Relaxed structures from a DFT study of interstitial H near the interface of SiO2 on Si0.75Ge0.25(001) strained to Si

They can include metastable forms and reference structures, such as a clean host or a free molecule. Learned potentials proposed many of the starting structures, and made any amorphous part.

A periodic cell (20 Ge, 7 H, 69 O and 113 Si atoms, charge -1), relaxed in HSE06:
209
Lattice="10.8886 0 0 0 10.8886 0 0.5327 0.1803 30.2467" pbc="T T T"
O 2.842 8.188 0.194
O 8.32 2.717 0.271
Si 1.702 7.075 0.633
Si 9.242 8.785 0.554
Si 1.282 1.292 0.745
Si 4.431 4.098 0.653
Si 3.935 9.322 0.684
Si 7.285 1.537 0.801
Si 9.421 3.787 0.868
Si 7.359 7.363 0.863
Si 2.843 5.394 1.872
Si 2.805 0.035 2.006
Si 8.296 5.516 2.001
Si 0.123 8.172 1.989
Si 5.53 8.21 2.029
Si 8.389 10.759 1.976
Si 5.7 2.744 2.067
Si 10.901 2.59 2.203
Si 4.219 1.394 3.338
Si 1.503 4.045 3.319
Si 4.174 6.77 3.313
Si 6.992 4.137 3.423
Si 9.706 6.793 3.369
Si 1.459 9.536 3.372
Si 6.907 9.578 3.369
Si 9.545 1.244 3.494
Si 2.878 2.748 4.717
Si 2.85 8.166 4.692
Si 8.307 8.188 4.688
Si 8.306 2.74 4.791
Ge 0.134 5.386 4.756
Ge 5.528 5.441 4.763
Ge 0.093 10.829 4.829
Ge 5.536 10.893 4.774
Ge 1.507 1.385 6.145
Ge 1.51 6.819 6.142
Ge 6.954 6.844 6.137
Si 4.166 9.498 6.136
Ge 6.919 1.405 6.184
Si 9.659 4.044 6.183
Si 4.18 4.073 6.167
Si 9.6 9.471 6.188
Si 2.857 5.441 7.545
Si 8.303 5.425 7.514
Si 10.986 8.149 7.533
Si 5.545 8.189 7.524
Si 2.843 10.866 7.52
Si 8.285 10.879 7.544
Si 11.009 2.716 7.559
Si 5.537 2.753 7.554
Si 4.172 1.376 8.866
Si 9.63 1.362 8.912
Si 1.505 4.062 8.893
Si 6.946 4.08 8.891
Si 4.199 6.828 8.902
Si 9.638 6.788 8.88
Si 1.474 9.506 8.876
Si 6.911 9.529 8.892
Si 8.285 8.157 10.216
Si 2.873 2.734 10.265
Si 8.293 2.742 10.283
Ge 5.567 5.434 10.28
Ge 10.994 5.401 10.265
Si 2.843 8.197 10.265
Ge 5.515 10.906 10.262
Ge 10.99 10.852 10.284
Si 9.588 9.468 11.635
Ge 1.523 1.365 11.671
Ge 6.881 1.414 11.696
Si 4.21 4.064 11.682
Si 9.644 4.061 11.694
Ge 1.505 6.79 11.667
Ge 6.964 6.829 11.69
Si 4.152 9.566 11.673
Si 11.028 2.716 13.032
Si 10.926 8.106 12.999
Si 5.541 8.235 12.984
Si 8.218 10.817 12.974
Si 2.905 5.428 13.056
Si 8.323 5.427 13.084
Si 2.848 10.9 13.126
Si 5.522 2.781 13.152
Si 9.6 1.287 14.233
Si 1.409 9.433 14.309
Si 1.543 4.053 14.388
Si 4.255 6.886 14.358
Si 6.864 9.525 14.411
Si 4.168 1.419 14.549
Si 6.962 4.134 14.487
Si 9.63 6.802 14.481
Si 10.881 10.753 15.574
Si 8.361 2.648 15.672
Si 2.795 8.156 15.688
Ge 11.08 5.413 15.787
Ge 5.759 5.744 15.829
Si 8.246 8.212 15.786
Si 3.004 2.972 15.928
Ge 5.567 10.916 15.889
O 1.045 0.871 16.324
Si 10.058 3.623 16.945
Si 7.289 1.166 17.127
Si 4.191 4.601 17.061
Si 1.801 6.57 17.101
Si 3.948 9.608 17.082
Si 9.393 9.752 17.064
Si 0.786 2.018 17.434
O 2.293 2.629 17.425
Ge 6.921 7.182 17.496
O 3.012 5.602 17.63
O 8.355 10.906 17.623
H 3.018 10.532 17.784
O 5.01 3.981 18.325
H 9.617 4.003 18.299
O 6.8 2.028 18.424
O 1.085 7.212 18.413
O 9.978 8.961 18.377
Si 5.325 8.573 18.61
O 11.175 1.268 18.776
Si 6.309 3.417 19.088
O 7.533 4.487 19.142
Si 10.619 7.683 19.144
O 9.578 6.43 19.187
Si 7.999 6.036 19.378
O 5.91 9.871 19.449
O 4.752 7.55 19.766
Si 10.908 1.276 20.363
O 5.829 3.122 20.585
O 11.037 8.173 20.624
O 9.324 1.217 20.743
O 0.663 2.635 20.915
Si 5.628 10.429 20.947
O 4.64 0.811 21.015
O 7.744 6.335 20.965
O 0.69 10.808 20.953
O 3.249 2.991 21.237
Si 4.566 7.692 21.373
Si 4.707 2.366 21.458
O 7.034 10.907 21.55
O 1.593 4.99 21.645
Si 10.927 9.465 21.587
O 3.046 7.283 21.725
Si 8.584 0.27 21.842
Si 1.782 3.373 21.805
O 4.923 9.224 21.775
O 9.348 9.734 21.835
O 5.538 6.714 22.2
Si 7.029 6.138 22.412
Si 2.329 6.101 22.563
O 6.982 4.581 22.867
O 5.21 2.558 22.982
O 0.781 9.189 22.979
O 8.712 0.95 23.287
O 1.533 2.843 23.303
O 3.468 5.283 23.361
O 1.325 6.73 23.648
O 7.736 6.986 23.592
Si 6.199 3.525 23.827
H 1.954 3.261 24.059
Si 0.668 8.108 24.173
O 10.023 7.81 24.49
Si 8.08 1.225 24.741
O 7.202 2.581 24.659
O 5.331 4.378 24.889
Si 3.918 5.145 24.898
Si 8.594 7.264 24.941
O 7.169 10.837 25.185
O 1.396 8.671 25.473
O 2.746 4.241 25.556
O 4.056 6.599 25.562
O 9.323 1.476 25.733
O 8.75 5.869 25.752
O 7.95 8.409 25.89
O 5.438 8.841 25.983
H 2.854 10.628 26.108
Si 6.873 9.585 26.185
O 0.769 2.715 26.34
Si 4.537 7.674 26.678
Si 2.144 9.471 26.666
Si 10.169 2.28 26.846
Si 2.032 3.582 26.852
O 9.37 3.654 27.177
Si 8.994 5.232 27.226
O 3.233 8.416 27.285
O 3.125 2.642 27.57
O 5.321 4.144 27.658
O 1.056 9.986 27.738
O 6.912 10.198 27.682
O 1.597 4.759 27.839
O 5.382 6.824 27.773
O 10.219 6.05 27.916
O 5.34 1.434 27.986
O 7.613 5.397 28.042
O 10.376 1.257 28.075
Si 4.574 2.827 28.262
Si 6.034 5.446 28.341
Si 6.147 0.251 28.763
Si 0.59 5.554 28.824
Si 11.025 10.828 28.784
O 9.876 9.899 29.403
O 1.513 6.683 29.512
O 5.123 10.206 29.598
O 7.198 0.996 29.713
H 7.569 7.285 29.688
O 4.425 3.132 29.841
O 10.885 4.511 29.891
O 5.78 5.348 29.94
O 1.064 0.401 30.013
H 2.401 2.486 30.113
H 10.156 7.658 30.057

A periodic cell (20 Ge, 6 H, 69 O and 113 Si atoms), relaxed in r2SCAN:
208
Lattice="10.8886 0 0 0 10.8886 0 0.5327 0.1803 30.2467" pbc="T T T"
O 8.294 2.703 0.224
O 2.82 8.127 0.154
O 10.675 10.554 0.153
O 8.616 8.477 0.359
Si 0.95 0.829 0.645
Si 4.311 4.103 0.647
Si 1.65 7.069 0.638
Si 7.438 7.328 0.626
Si 3.928 9.256 0.642
Si 7.229 1.563 0.759
Si 9.448 3.739 0.792
Si 9.668 9.533 1.073
Si 2.804 5.41 1.897
Si 8.33 5.505 1.913
Si 5.619 8.174 1.916
Si 2.731 10.813 1.946
Si 5.632 2.746 2.022
Si 0.062 2.516 2.072
Si 8.274 0.07 2.23
Si 0.231 8.13 2.187
Si 4.151 1.356 3.267
Si 1.486 3.996 3.283
Si 4.234 6.771 3.276
Si 6.989 4.136 3.358
Si 9.67 6.75 3.403
Si 6.863 9.516 3.409
Si 1.56 9.505 3.502
Si 9.644 1.351 3.587
Si 2.867 2.721 4.7
Ge 0.126 5.338 4.748
Ge 5.55 5.422 4.742
Si 8.298 8.163 4.73
Si 8.308 2.799 4.808
Si 2.951 8.132 4.753
Ge 5.476 10.879 4.751
Ge 0.129 10.819 4.875
Ge 6.917 1.387 6.141
Si 4.192 4.05 6.141
Ge 1.534 6.776 6.125
Ge 1.528 1.384 6.18
Si 9.659 4.059 6.227
Ge 6.946 6.819 6.162
Si 4.197 9.493 6.2
Si 9.613 9.46 6.203
Si 5.553 2.735 7.539
Si 2.874 5.411 7.544
Si 11.016 8.127 7.528
Si 8.284 10.875 7.539
Si 11.018 2.711 7.582
Si 8.309 5.434 7.554
Si 5.573 8.178 7.566
Si 2.856 10.864 7.558
Si 4.196 1.375 8.886
Si 9.634 1.352 8.921
Si 1.521 4.052 8.913
Si 6.949 4.066 8.902
Si 4.205 6.81 8.914
Si 9.662 6.791 8.903
Si 1.484 9.493 8.892
Si 6.936 9.527 8.919
Si 8.313 8.161 10.243
Si 2.892 2.728 10.287
Si 8.303 2.736 10.298
Ge 5.576 5.423 10.297
Ge 11.014 5.396 10.284
Si 2.857 8.185 10.283
Ge 10.997 10.842 10.298
Ge 5.534 10.902 10.282
Ge 1.536 1.358 11.685
Ge 6.897 1.412 11.714
Si 4.224 4.062 11.708
Si 9.661 4.056 11.711
Ge 1.52 6.785 11.687
Ge 6.981 6.822 11.701
Si 9.606 9.469 11.667
Si 4.171 9.558 11.689
Si 10.946 8.098 13.021
Si 5.564 8.231 13.004
Si 8.23 10.823 12.997
Si 11.047 2.713 13.054
Si 2.919 5.428 13.081
Si 8.342 5.427 13.104
Si 2.865 10.897 13.141
Si 5.546 2.781 13.173
Si 9.611 1.289 14.258
Si 1.426 9.427 14.325
Si 1.56 4.054 14.418
Si 4.276 6.884 14.38
Si 6.885 9.528 14.436
Si 6.984 4.136 14.516
Si 9.653 6.797 14.508
Si 4.191 1.419 14.565
Si 10.906 10.756 15.59
Si 8.385 2.654 15.71
Si 2.813 8.157 15.706
Ge 11.098 5.412 15.828
Si 8.284 8.226 15.808
Ge 5.78 5.747 15.854
Ge 5.587 10.922 15.912
Si 3.038 2.976 15.951
O 1.086 0.903 16.283
Si 10.086 3.619 16.994
Si 4.218 4.607 17.092
Si 1.824 6.578 17.132
Si 3.957 9.62 17.092
Si 9.43 9.766 17.102
Si 7.308 1.169 17.161
Si 0.823 2.008 17.441
O 2.331 2.625 17.451
Ge 6.946 7.2 17.505
O 3.035 5.606 17.659
O 8.376 10.91 17.658
H 3.023 10.545 17.793
O 5.03 3.986 18.359
H 9.656 3.983 18.356
O 1.119 7.228 18.447
O 10.007 8.98 18.422
O 6.822 2.028 18.462
Si 5.344 8.589 18.609
O 11.216 1.197 18.751
Si 6.34 3.429 19.116
O 7.561 4.503 19.151
O 9.605 6.433 19.189
Si 10.646 7.689 19.177
Si 8.021 6.057 19.382
O 5.924 9.895 19.443
O 4.769 7.558 19.757
Si 10.938 1.255 20.339
O 5.876 3.145 20.621
O 9.347 1.201 20.698
O 11.048 8.16 20.67
O 0.691 2.633 20.853
Si 5.64 10.449 20.946
O 4.66 0.838 21.026
O 7.754 6.383 20.964
O 0.719 10.803 20.971
O 3.275 3.024 21.206
Si 4.564 7.709 21.363
Si 4.727 2.396 21.468
O 1.591 5.002 21.607
Si 10.949 9.468 21.619
O 7.052 10.913 21.55
O 3.038 7.305 21.705
Si 8.604 0.287 21.826
Si 1.794 3.383 21.759
O 4.926 9.241 21.767
O 9.371 9.751 21.877
O 5.527 6.722 22.195
Si 7.028 6.174 22.406
Si 2.335 6.104 22.53
O 7.01 4.613 22.857
O 5.202 2.605 23.004
O 0.81 9.192 23.012
O 8.725 1.028 23.247
O 1.536 2.842 23.255
O 3.49 5.278 23.31
O 1.349 6.712 23.647
O 7.707 7.04 23.595
Si 6.216 3.573 23.825
H 1.962 3.257 24.011
Si 0.683 8.084 24.18
O 10.034 7.774 24.474
Si 8.086 1.269 24.703
O 7.211 2.628 24.669
O 5.372 4.454 24.891
Si 3.939 5.188 24.852
Si 8.584 7.297 24.933
O 7.174 10.872 25.126
O 2.785 4.281 25.53
O 4.039 6.653 25.506
O 1.376 8.626 25.514
O 9.325 1.499 25.711
O 8.684 5.906 25.766
H 2.98 10.555 25.842
O 7.99 8.469 25.889
O 5.472 8.84 25.922
Si 6.882 9.626 26.133
O 0.704 2.892 26.219
Si 4.551 7.7 26.63
Si 2.232 9.519 26.565
Si 10.162 2.359 26.793
Si 1.986 3.679 26.792
O 9.312 3.686 27.171
Si 8.906 5.25 27.227
O 3.284 8.476 27.269
O 2.98 2.665 27.565
O 6.854 10.269 27.625
O 5.176 4.136 27.696
O 1.263 10.225 27.651
O 1.578 4.909 27.757
O 5.348 6.826 27.751
O 10.487 1.351 28.014
O 7.515 5.336 28.037
O 10.091 6.082 27.992
O 5.232 1.472 28.107
Si 10.576 10.558 28.103
Si 4.399 2.84 28.309
Si 5.939 5.43 28.329
Si 6.091 0.25 28.751
Si 0.526 5.571 28.788
H 7.537 7.186 29.509
H 1.953 1.554 29.607
O 1.301 6.749 29.586
O 5.091 10.157 29.561
O 7.2 0.908 29.724
O 10.917 4.417 29.8
O 4.136 3.179 29.883
O 5.695 5.338 29.941

A periodic cell (40 Ge, 12 H, 138 O and 226 Si atoms), relaxed in HSE06:
416
Lattice="10.8886 10.8886 0 -10.8886 10.8886 0 0.5327 0.1803 30.2467" pbc="T T T"
O -8.063 8.193 0.175
O 2.826 8.193 0.175
O -2.555 2.709 0.275
O -2.555 13.597 0.275
Si 1.67 7.098 0.611
Si -6.942 9.315 0.646
Si 3.946 9.315 0.646
Si -6.47 15.013 0.641
Si 4.418 15.013 0.641
Si 1.669 17.986 0.611
Si -9.597 12.157 0.718
Si 1.291 12.157 0.718
Si -3.422 7.374 0.785
Si -1.731 9.107 0.759
Si -3.631 12.451 0.775
Si 7.257 12.451 0.775
Si -3.422 18.262 0.785
Si -1.731 19.996 0.759
Si -1.439 3.777 0.854
Si -1.439 14.666 0.854
Si 2.833 5.421 1.86
Si 2.833 16.309 1.86
Si -2.561 5.518 1.99
Si -5.296 8.201 1.956
Si 0.103 8.201 1.978
Si 5.592 8.201 1.956
Si -8.06 10.917 1.985
Si 2.828 10.917 1.985
Si -2.561 16.407 1.99
Si 0.103 19.089 1.978
Si -2.586 10.849 2.106
Si 8.303 10.849 2.106
Si -5.204 13.652 2.058
Si 5.685 13.652 2.058
Si 0.065 2.606 2.182
Si 0.065 13.495 2.182
Si 1.518 4.068 3.319
Si -6.676 6.78 3.269
Si 4.213 6.78 3.269
Si -6.673 12.292 3.326
Si 4.216 12.292 3.326
Si 1.518 14.956 3.319
Si -3.889 4.144 3.403
Si -1.181 6.806 3.383
Si -9.411 9.546 3.352
Si -4.024 9.549 3.412
Si 1.477 9.546 3.352
Si 6.864 9.549 3.412
Si -3.889 15.032 3.403
Si -1.181 17.694 3.383
Si -1.265 12.171 3.521
Si 9.623 12.171 3.521
Si -8.012 8.169 4.665
Si -2.584 8.185 4.717
Si 2.877 8.169 4.665
Si -8.007 13.645 4.718
Si 2.882 13.645 4.718
Ge -5.347 16.337 4.747
Ge 5.541 16.337 4.747
Si -2.584 19.074 4.717
Si -2.573 2.754 4.784
Ge 0.153 5.408 4.757
Ge 0.131 10.821 4.84
Ge -5.373 10.913 4.785
Ge 5.516 10.913 4.785
Si -2.573 13.642 4.784
Ge 0.153 16.297 4.757
Ge 0.131 21.71 4.84
Ge -3.94 6.837 6.15
Ge 1.541 6.827 6.135
Si -6.725 9.504 6.136
Si 4.164 9.504 6.136
Ge -3.94 17.726 6.15
Ge 1.541 17.716 6.135
Si -1.217 4.059 6.173
Si -1.271 9.478 6.189
Ge -9.366 12.281 6.155
Ge -3.955 12.295 6.178
Ge 1.523 12.281 6.155
Ge 6.934 12.295 6.178
Si -1.217 14.948 6.173
Si -6.69 14.968 6.154
Si 4.198 14.968 6.154
Si -1.271 20.367 6.189
Si -2.575 5.425 7.519
Si 2.878 5.442 7.544
Si -5.343 8.197 7.528
Si 0.118 8.153 7.53
Si 5.546 8.197 7.528
Si -8.035 10.869 7.532
Si -2.589 10.882 7.546
Si 2.853 10.869 7.532
Si 8.299 10.882 7.546
Si -5.337 13.648 7.548
Si 5.552 13.648 7.548
Si -2.575 16.313 7.519
Si 2.878 16.33 7.544
Si 0.118 19.041 7.53
Si 0.128 2.727 7.558
Si 0.128 13.616 7.558
Si 1.52 4.066 8.89
Si -1.235 6.792 8.876
Si 4.206 6.834 8.906
Si -3.966 9.532 8.891
Si 1.485 9.509 8.88
Si 6.922 9.532 8.891
Si -6.701 12.272 8.864
Si -1.251 12.261 8.911
Si 4.188 12.272 8.864
Si 9.638 12.261 8.911
Si -3.931 14.968 8.892
Si 1.519 14.955 8.89
Si 6.958 14.968 8.892
Si -1.235 17.681 8.876
Si 4.206 17.723 8.906
Si 1.485 20.398 8.88
Si -2.592 8.158 10.218
Si -2.592 19.047 10.218
Ge 0.121 5.407 10.265
Si 2.849 8.197 10.276
Ge -5.358 10.914 10.264
Ge 0.112 10.86 10.282
Ge 5.531 10.914 10.264
Si -8.005 13.623 10.268
Si -2.59 13.632 10.293
Si 2.884 13.623 10.268
Si 8.299 13.632 10.293
Ge -5.308 16.329 10.28
Ge 0.121 16.296 10.265
Ge 5.581 16.329 10.28
Si 2.849 19.086 10.276
Ge 0.112 21.748 10.282
Si -1.287 9.474 11.632
Si 9.601 9.474 11.632
Si -1.232 4.066 11.691
Ge -3.912 6.829 11.693
Ge 1.514 6.791 11.679
Si -6.724 9.571 11.669
Si 4.164 9.571 11.669
Ge -9.355 12.254 11.671
Ge -3.998 12.305 11.707
Ge 1.534 12.254 11.671
Ge 6.891 12.305 11.707
Si -6.665 14.957 11.678
Si -1.232 14.955 11.691
Si 4.224 14.957 11.678
Ge -3.912 17.718 11.693
Ge 1.514 17.68 11.679
Si 0.147 2.717 13.032
Si 0.046 8.112 13.006
Si -5.34 8.237 12.986
Si 5.548 8.237 12.986
Si -2.658 10.817 12.979
Si 8.231 10.817 12.979
Si 0.147 13.606 13.032
Si 0.046 19.001 13.006
Si -2.553 5.427 13.087
Si 2.918 5.423 13.062
Si -8.029 10.9 13.127
Si 2.86 10.9 13.127
Si -2.553 16.315 13.087
Si 2.918 16.312 13.062
Si -5.36 13.676 13.159
Si 5.529 13.676 13.159
Si -1.276 12.177 14.236
Si 9.612 12.176 14.236
Si 1.424 9.437 14.312
Si 1.424 20.325 14.312
Si 1.555 4.046 14.391
Si 4.263 6.887 14.36
Si -4.013 9.525 14.412
Si 6.876 9.525 14.412
Si 1.555 14.935 14.391
Si 4.263 17.775 14.36
Si -1.249 6.803 14.484
Si -3.914 15.023 14.491
Si 6.975 15.023 14.491
Si -1.249 17.692 14.484
Si -6.715 12.309 14.551
Si 4.173 12.309 14.551
Si 0.009 10.758 15.58
Si 10.897 10.758 15.58
Si 2.808 8.158 15.696
Si -2.514 13.535 15.678
Si 8.375 13.535 15.678
Si 2.808 19.047 15.696
Ge 0.204 5.411 15.787
Ge -5.119 5.749 15.832
Ge 5.77 5.749 15.832
Si -2.633 8.214 15.794
Si 8.255 8.214 15.794
Ge 0.204 16.299 15.787
Si 3.011 2.969 15.939
Ge -5.311 10.916 15.888
Ge 5.578 10.916 15.888
Si 3.011 13.858 15.939
O 1.061 0.89 16.31
O 1.061 11.778 16.31
Si -0.818 3.625 16.952
Si -0.818 14.514 16.952
Si 4.201 4.605 17.067
Si 1.809 6.572 17.103
Si -6.927 9.614 17.087
Si 3.961 9.614 17.087
Si -1.483 9.756 17.071
Si 9.406 9.756 17.071
Si -3.593 12.055 17.129
Si 7.296 12.055 17.129
Si 4.201 15.493 17.067
Si 1.809 17.46 17.103
Si 0.799 2.019 17.441
O 2.306 2.631 17.438
Si 0.799 12.908 17.441
O 2.306 13.52 17.438
Ge -3.958 7.183 17.502
Ge 6.931 7.183 17.502
O 3.02 5.605 17.63
O -2.523 10.91 17.624
O 8.366 10.91 17.624
O 3.02 16.493 17.63
H -7.861 10.544 17.777
H 3.028 10.544 17.777
H -1.264 4.009 18.302
O -5.871 14.873 18.329
H -1.264 14.898 18.302
O 5.018 14.873 18.329
O 1.09 7.214 18.411
O -0.903 8.963 18.384
O -4.085 12.917 18.422
O 6.803 12.917 18.422
O 1.09 18.103 18.411
O -0.903 19.852 18.384
Si -5.554 8.575 18.616
Si 5.334 8.575 18.616
O 0.298 1.253 18.772
O 0.298 12.142 18.772
O -3.348 4.483 19.146
Si -0.262 7.683 19.148
Si -4.574 14.303 19.093
Si 6.315 14.303 19.093
O -3.348 15.371 19.146
Si -0.262 18.571 19.148
O -1.304 6.43 19.191
O -1.304 17.319 19.191
Si -2.88 6.031 19.383
Si -2.88 16.92 19.383
O -4.963 9.868 19.457
O 5.926 9.868 19.457
O -6.133 7.55 19.768
O 4.756 7.55 19.768
Si 0.025 1.27 20.359
Si 0.025 12.158 20.359
O 0.157 8.169 20.63
O -5.057 14.005 20.588
O 5.832 14.005 20.588
O 0.157 19.058 20.63
O -1.56 12.1 20.735
O 9.329 12.1 20.735
O 0.665 2.633 20.904
O 0.666 13.522 20.904
O -3.138 6.327 20.971
Si -5.253 10.426 20.953
Si 5.635 10.426 20.953
O -10.194 10.806 20.961
O 0.695 10.806 20.961
O -6.248 11.692 21.013
O 4.641 11.692 21.013
O -3.138 17.215 20.971
O -7.637 13.876 21.242
O 3.251 13.876 21.242
Si -6.318 7.689 21.375
Si 4.571 7.689 21.375
Si -6.18 13.247 21.456
Si 4.708 13.247 21.456
O 1.594 4.988 21.647
Si 0.04 9.463 21.59
O -3.852 10.913 21.564
O 7.036 10.913 21.564
O 1.594 15.877 21.647
Si 0.04 20.351 21.59
O 3.051 7.281 21.73
O 3.051 18.17 21.73
Si 1.78 3.369 21.799
O -5.955 9.219 21.781
O 4.934 9.219 21.781
O -1.54 9.73 21.835
O 9.348 9.73 21.835
Si -2.298 11.157 21.839
Si 8.59 11.157 21.839
Si 1.78 14.258 21.799
O -5.349 6.705 22.201
O 5.539 6.705 22.201
Si -3.861 6.126 22.411
Si -3.861 17.014 22.411
Si 2.333 6.097 22.561
Si 2.333 16.986 22.561
O -3.909 4.57 22.873
O -3.909 15.459 22.873
O 0.773 9.183 22.99
O -5.678 13.431 22.983
O 5.211 13.431 22.983
O 0.773 20.072 22.99
O 1.522 2.84 23.299
O -2.155 11.841 23.285
O 8.734 11.841 23.285
O 1.522 13.729 23.299
O 3.471 5.274 23.36
O 3.471 16.162 23.36
O -3.156 6.97 23.6
O -3.156 17.858 23.6
O 1.34 6.726 23.659
O 1.34 17.615 23.659
Si -4.69 14.398 23.826
Si 6.199 14.398 23.826
H 1.962 3.253 24.045
H 1.962 14.142 24.045
Si 0.666 8.097 24.175
Si 0.666 18.986 24.175
O -0.861 7.78 24.503
O -0.861 18.669 24.503
Si -2.802 12.105 24.731
Si 8.087 12.105 24.731
O -3.685 13.457 24.664
O 7.204 13.457 24.664
Si 3.918 5.127 24.893
Si -2.295 7.239 24.941
O -5.561 15.243 24.896
O 5.327 15.243 24.896
Si 3.918 16.016 24.893
Si -2.295 18.128 24.941
O -3.706 10.819 25.166
O 7.183 10.819 25.166
O 1.376 8.667 25.488
O 1.376 19.556 25.488
O 2.738 4.224 25.551
O 4.059 6.576 25.574
O 2.738 15.113 25.551
O 4.059 17.464 25.574
O -1.572 12.349 25.748
O 9.317 12.349 25.748
O -2.142 5.841 25.758
O -2.142 16.73 25.758
O -2.938 8.383 25.899
O 7.951 8.383 25.899
O -5.45 8.836 25.968
O 5.438 8.836 25.968
H -8.046 10.628 26.115
H 2.843 10.628 26.115
Si -4.009 9.57 26.162
Si 6.879 9.57 26.162
O 0.76 2.698 26.4
O 0.76 13.586 26.4
Si -6.348 7.669 26.664
Si 4.541 7.669 26.664
Si -8.742 9.46 26.664
Si 2.147 9.46 26.664
Si -0.734 2.248 26.873
Si 2.032 3.581 26.853
Si -0.734 13.137 26.873
Si 2.032 14.469 26.853
O -1.525 3.628 27.217
Si -1.91 5.207 27.228
O -1.525 14.516 27.217
Si -1.909 16.096 27.228
O -7.649 8.409 27.281
O 3.239 8.409 27.281
O -7.765 13.531 27.577
O 3.124 13.531 27.577
O -3.972 10.198 27.661
O 6.916 10.199 27.661
O -5.583 15.051 27.664
O 5.305 15.051 27.664
O 1.621 4.788 27.829
O -5.497 6.843 27.778
O 5.392 6.843 27.778
O 1.084 9.967 27.776
O 1.621 15.677 27.829
O 1.084 20.856 27.776
O -0.701 6.041 27.941
O -0.701 16.93 27.941
O -5.524 12.35 28
O 5.364 12.35 28
O -3.282 5.385 28.053
O -0.546 12.082 28.095
O 10.343 12.082 28.095
O -3.282 16.274 28.053
Si -6.318 13.73 28.262
Si 4.57 13.73 28.262
Si -4.861 16.348 28.338
Si 6.028 16.348 28.338
Si -4.735 11.136 28.737
Si 6.154 11.136 28.737
Si 0.581 5.542 28.802
Si 0.132 10.779 28.798
Si 11.02 10.779 28.798
Si 0.581 16.43 28.802
O -0.965 9.757 29.427
O 9.924 9.757 29.427
O 1.394 6.734 29.528
O 1.394 17.623 29.528
H -3.169 7.312 29.599
O -5.776 10.209 29.561
O 5.113 10.209 29.561
H -3.169 18.201 29.599
O -3.664 11.838 29.713
O 7.224 11.838 29.713
O -6.483 14.042 29.843
O 4.406 14.042 29.843
O 0.023 4.477 29.869
O 0.023 15.365 29.869
O -5.106 16.262 29.943
O 5.782 16.262 29.943
H 2.382 2.392 29.995
H 2.382 13.28 29.995
O -9.926 11.25 30.096
O 0.962 11.25 30.096
